Relaxed structures: ScPd5S

In ScPd5S, every Pd atom was replaced by Cu or Pt. Each began in the structure of ScPd5S, and the atoms and the lattice relaxed within its symmetry.

ScPd5S (P4/mmm), relaxed in LDA (GPAW):
{"group": "P4/mmm", "cell": {"a": 3.916, "c": 6.772}, "sites": [["Pd", "1c", 0.5, 0.5, 0], ["Pd", "4i", 0, 0.5, 0.2881], ["S", "1d", 0.5, 0.5, 0.5], ["Sc", "1a", 0, 0, 0]]}

ScPd5S (P4/mmm), relaxed in vdW-DF3-opt2 (Quantum ESPRESSO):
{"group": "P4/mmm", "cell": {"a": 3.986, "c": 6.899}, "sites": [["Pd", "1c", 0.5, 0.5, 0], ["Pd", "4i", 0, 0.5, 0.2866], ["S", "1d", 0.5, 0.5, 0.5], ["Sc", "1a", 0, 0, 0]]}

ScPd5S (P4/mmm), relaxed in HSE03+SOC (our DFT code):
{"group": "P4/mmm", "cell": {"a": 4.0, "c": 6.84}, "sites": [["Pd", "1c", 0.5, 0.5, 0], ["Pd", "4i", 0, 0.5, 0.2876], ["S", "1d", 0.5, 0.5, 0.5], ["Sc", "1a", 0, 0, 0]]}

ScPd5S (P4/mmm), relaxed in HSE06 (our DFT code):
{"group": "P4/mmm", "cell": {"a": 3.999, "c": 6.824}, "sites": [["Pd", "1c", 0.5, 0.5, 0], ["Pd", "4i", 0, 0.5, 0.2873], ["S", "1d", 0.5, 0.5, 0.5], ["Sc", "1a", 0, 0, 0]]}

ScCu5S (P4/mmm), relaxed in r2SCAN (our DFT code):
{"group": "P4/mmm", "cell": {"a": 3.705, "c": 7.301}, "sites": [["Cu", "1c", 0.5, 0.5, 0], ["Cu", "4i", 0, 0.5, 0.2746], ["S", "1d", 0.5, 0.5, 0.5], ["Sc", "1a", 0, 0, 0]]}

ScCu5S (P4/mmm), relaxed in HSE06 (our DFT code):
{"group": "P4/mmm", "cell": {"a": 3.753, "c": 7.392}, "sites": [["Cu", "1c", 0.5, 0.5, 0], ["Cu", "4i", 0, 0.5, 0.2794], ["S", "1d", 0.5, 0.5, 0.5], ["Sc", "1a", 0, 0, 0]]}

ScPt5S (P4/mmm), relaxed in LDA (GPAW):
{"group": "P4/mmm", "cell": {"a": 3.928, "c": 6.905}, "sites": [["Pt", "1c", 0.5, 0.5, 0], ["Pt", "4i", 0, 0.5, 0.2837], ["S", "1d", 0.5, 0.5, 0.5], ["Sc", "1a", 0, 0, 0]]}

ScPt5S (P4/mmm), relaxed in vdW-DF3-opt2 (Quantum ESPRESSO):
{"group": "P4/mmm", "cell": {"a": 3.982, "c": 7.029}, "sites": [["Pt", "1c", 0.5, 0.5, 0], ["Pt", "4i", 0, 0.5, 0.2819], ["S", "1d", 0.5, 0.5, 0.5], ["Sc", "1a", 0, 0, 0]]}

ScPt5S (P4/mmm), relaxed in r2SCAN (our DFT code):
{"group": "P4/mmm", "cell": {"a": 3.979, "c": 7.05}, "sites": [["Pt", "1c", 0.5, 0.5, 0], ["Pt", "4i", 0, 0.5, 0.2815], ["S", "1d", 0.5, 0.5, 0.5], ["Sc", "1a", 0, 0, 0]]}

ScPt5S (P4/mmm), relaxed in HSE03+SOC (our DFT code):
{"group": "P4/mmm", "cell": {"a": 3.977, "c": 6.98}, "sites": [["Pt", "1c", 0.5, 0.5, 0], ["Pt", "4i", 0, 0.5, 0.2849], ["S", "1d", 0.5, 0.5, 0.5], ["Sc", "1a", 0, 0, 0]]}

ScPt5S (P4/mmm), relaxed in HSE06 (our DFT code):
{"group": "P4/mmm", "cell": {"a": 3.979, "c": 6.959}, "sites": [["Pt", "1c", 0.5, 0.5, 0], ["Pt", "4i", 0, 0.5, 0.2852], ["S", "1d", 0.5, 0.5, 0.5], ["Sc", "1a", 0, 0, 0]]}

ScCu5S (P4/mmm), held on the lattice of ScPd5S, relaxed in PBEsol (our DFT code):
{"group": "P4/mmm", "cell": {"a": 3.951, "c": 6.836}, "sites": [["Cu", "1c", 0.5, 0.5, 0], ["Cu", "4i", 0, 0.5, 0.2775], ["S", "1d", 0.5, 0.5, 0.5], ["Sc", "1a", 0, 0, 0]]}

ScCu5S (P4/mmm), held on the lattice of ScPd5S, relaxed in r2SCAN (our DFT code):
{"group": "P4/mmm", "cell": {"a": 3.992, "c": 6.89}, "sites": [["Cu", "1c", 0.5, 0.5, 0], ["Cu", "4i", 0, 0.5, 0.2757], ["S", "1d", 0.5, 0.5, 0.5], ["Sc", "1a", 0, 0, 0]]}

ScCu5S (P4/mmm), held on the lattice of ScPd5S, relaxed in HSE06 (our DFT code):
{"group": "P4/mmm", "cell": {"a": 3.999, "c": 6.825}, "sites": [["Cu", "1c", 0.5, 0.5, 0], ["Cu", "4i", 0, 0.5, 0.2823], ["S", "1d", 0.5, 0.5, 0.5], ["Sc", "1a", 0, 0, 0]]}
